Relaxed surfaces of FeCo3Ti2Ga2 (Pn-3m)

Miller indices refer to the conventional cell with roughly a = 5.8 Å. A slab's termination, or an adsorbate's site, needn't be the most stable one. Unless it was free, the lattice is the bulk crystal's, which may come from another functional.

A (110) slab (18 Co, 6 Fe, 12 Ga and 12 Ti atoms, net moment 2.5 μB), relaxed in r2SCAN with the first 16 atoms held:
48
Lattice="5.8635 0 0 0 8.1832 0 0 0 24.9253" pbc="T T F"
Ti 1.466 0.165 11.44
Ga 4.398 0.165 11.44
Co 0 2.211 11.44
Co 2.932 2.211 11.44
Ti 1.466 4.256 11.44
Ga 4.398 4.256 11.44
Co 0 6.302 11.44
Co 2.932 6.302 11.44
Fe 0 0.22 13.485
Co 2.932 0.22 13.485
Ga 1.466 2.265 13.485
Ti 4.398 2.265 13.485
Co 0 4.311 13.485
Fe 2.932 4.311 13.485
Ga 1.466 6.357 13.485
Ti 4.398 6.357 13.485
Ga 4.388 0.073 7.276
Ga 4.407 4.165 7.275
Ti 1.516 0.069 7.375
Co 3.018 2.11 7.428
Co 5.776 2.126 7.426
Ti 1.417 4.161 7.375
Co 3.018 6.217 7.427
Co 5.779 6.201 7.428
Co 0.013 0.105 9.373
Fe 2.899 0.105 9.361
Ga 1.466 2.152 9.384
Ti 4.402 2.162 9.408
Fe 0.032 4.196 9.36
Co 2.92 4.197 9.373
Ga 1.466 6.244 9.385
Ti 4.394 6.254 9.408
Ti 1.456 0.281 15.536
Ga 4.397 0.276 15.531
Ti 1.475 4.367 15.5
Ga 4.39 4.374 15.511
Co 2.94 2.318 15.559
Co 5.848 2.328 15.552
Co 2.937 6.432 15.565
Co 5.853 6.419 15.558
Co 5.832 0.32 17.54
Ti 4.407 2.436 17.542
Co 2.838 4.406 17.459
Fe 0.106 4.411 17.556
Ti 4.434 6.371 17.556
Fe 2.95 0.321 17.729
Ga 1.459 2.343 17.651
Ga 1.457 6.471 17.653

A (111) slab (24 Co, 8 Fe, 16 Ga and 16 Ti atoms, net moment 0.3 μB), relaxed in r2SCAN with the first 24 atoms held:
64
Lattice="8.1832 0 0 -3.9818 7.1492 0 0 0 27.2798" pbc="T T F"
Co 3.872 0.129 11.543
Fe 7.964 0.129 11.543
Co 1.881 3.704 11.543
Co 5.973 3.704 11.543
Ga 1.826 1.331 12.382
Ga 5.918 1.331 12.382
Ga -0.165 4.906 12.382
Ga 3.927 4.906 12.382
Co -0.22 2.534 13.221
Fe 3.872 2.534 13.221
Co -2.211 6.108 13.221
Co 1.881 6.108 13.221
Ti 3.817 0.161 14.059
Ti 7.909 0.161 14.059
Ti 1.826 3.736 14.059
Ti 5.918 3.736 14.059
Co 1.771 1.364 14.898
Co 5.863 1.364 14.898
Fe -0.22 4.938 14.898
Co 3.872 4.938 14.898
Ga -0.275 2.566 15.737
Ga 3.817 2.566 15.737
Ga -2.265 6.14 15.737
Ga 1.826 6.14 15.737
Ti 1.857 1.261 7.459
Ti 6.034 1.263 7.46
Ti -0.066 4.848 7.478
Ti 4.004 4.913 7.459
Fe 3.975 2.473 8.209
Co -0.119 2.471 8.288
Co -2.128 6.06 8.281
Co 1.985 6.051 8.288
Ga 3.925 0.103 8.96
Ga 8.012 0.101 8.996
Ga 1.938 3.67 8.97
Ga 6.021 3.67 8.96
Co 1.881 1.296 9.83
Co 5.977 1.296 9.829
Fe -0.111 4.875 9.801
Co 3.984 4.875 9.83
Ti -0.167 2.502 10.719
Ti 3.926 2.502 10.712
Ti -2.157 6.076 10.718
Ti 1.934 6.077 10.719
Co 3.763 0.2 16.571
Fe 7.85 0.196 16.557
Co 1.773 3.767 16.574
Co 5.858 3.764 16.571
Ti 1.704 1.384 17.386
Ti 5.832 1.382 17.375
Ti -0.276 4.971 17.394
Ti 3.822 4.987 17.386
Co -2.339 6.184 18.332
Co -0.343 2.614 18.358
Fe 3.742 2.61 18.419
Co 1.751 6.177 18.358
Ga 3.725 0.212 19.092
Ga 7.836 0.204 19.079
Ga 1.726 3.795 19.078
Ga 5.829 3.792 19.092
Co 1.716 1.428 19.749
Co 3.789 4.955 19.749
Co 5.811 1.394 19.78
Fe -0.316 4.995 19.814

A (210) slab (24 Co, 8 Fe, 16 Ga and 16 Ti atoms, net moment 1.8 μB), relaxed in r2SCAN with the first 28 atoms held:
64
Lattice="5.8635 0 0 0 12.8342 0 0 0 25.1317" pbc="T T F"
Co 0 1.479 10.61
Fe 2.932 1.479 10.61
Co 0 7.897 10.61
Co 2.932 7.897 10.61
Ga 1.466 3.419 11.262
Ti 4.398 3.419 11.262
Ti 1.466 9.836 11.262
Ga 4.398 9.836 11.262
Fe 0 5.358 11.914
Co 2.932 5.358 11.914
Co 0 11.775 11.914
Co 2.932 11.775 11.914
Ti 1.466 0.88 12.566
Ga 4.398 0.88 12.566
Ga 1.466 7.297 12.566
Ti 4.398 7.297 12.566
Co 0 2.819 13.218
Co 2.932 2.819 13.218
Co 0 9.236 13.218
Fe 2.932 9.236 13.218
Ti 1.466 4.758 13.87
Ga 4.398 4.758 13.87
Ga 1.466 11.175 13.87
Ti 4.398 11.175 13.87
Fe 0 0.28 14.522
Co 2.932 0.28 14.522
Co 0 6.697 14.522
Co 2.932 6.697 14.522
Ti 1.433 11.035 7.489
Ga 4.39 11.109 7.451
Fe 2.83 6.228 7.98
Co 2.94 0.113 8.095
Co 5.847 0.099 8.077
Co 0.079 6.412 8.1
Ga 4.384 2.077 8.602
Ga 1.474 8.411 8.595
Ti 4.427 8.423 8.638
Ti 1.517 2.114 8.707
Fe 0.023 10.367 9.248
Co 3.004 4.008 9.308
Co 5.78 4.022 9.283
Co 2.914 10.363 9.279
Ti 1.45 5.927 10.014
Ga 4.396 5.959 9.995
Ga 1.464 12.365 9.971
Ti 4.394 12.371 9.986
Ti 4.416 2.218 15.122
Ti 1.47 8.657 15.147
Ga 1.454 2.204 15.153
Ga 4.405 8.665 15.155
Co 0.058 4.197 15.809
Co 2.939 10.644 15.842
Co 5.856 10.631 15.855
Fe 2.832 4.097 16.029
Ti 4.376 6.092 16.412
Ga 1.474 6.137 16.541
Ti 1.44 12.628 16.51
Ga 4.408 12.581 16.512
Co 3.059 1.751 17.031
Co 5.743 1.791 17.032
Co 2.961 8.121 17.05
Fe 5.852 8.081 17.219
Ga 1.488 9.957 17.706
Ti 4.4 10.026 17.672

A (100) slab (12 Co, 4 Fe, 8 Ga and 8 Ti atoms, net moment 1.1 μB), relaxed in r2SCAN with the first 16 atoms held:
32
Lattice="5.7082 0 0 0 5.8635 0 0 0 24.9612" pbc="T T F"
Ti 1.427 1.466 10.282
Ga 4.281 1.466 10.282
Ga 1.427 4.398 10.282
Ti 4.281 4.398 10.282
Co 0 0 11.748
Co 2.854 0 11.748
Co 0 2.932 11.748
Fe 2.854 2.932 11.748
Ga 1.427 1.466 13.214
Ti 4.281 1.466 13.214
Ti 1.427 4.398 13.214
Ga 4.281 4.398 13.214
Fe 0 0 14.679
Co 2.854 0 14.679
Co 0 2.932 14.679
Co 2.854 2.932 14.679
Ga 1.44 1.474 7.336
Ga 4.268 4.39 7.336
Ti 4.318 1.426 7.359
Ti 1.39 4.438 7.359
Fe 0 0 8.739
Co 2.854 0 8.766
Co 0 2.932 8.761
Co 2.854 2.932 8.752
Ti 1.428 1.454 16.151
Ga 4.287 1.461 16.156
Ga 1.421 4.403 16.156
Ti 4.281 4.409 16.151
Co 2.854 0 17.573
Co 0 0 17.704
Co 0 2.932 17.715
Fe 2.854 2.932 17.842
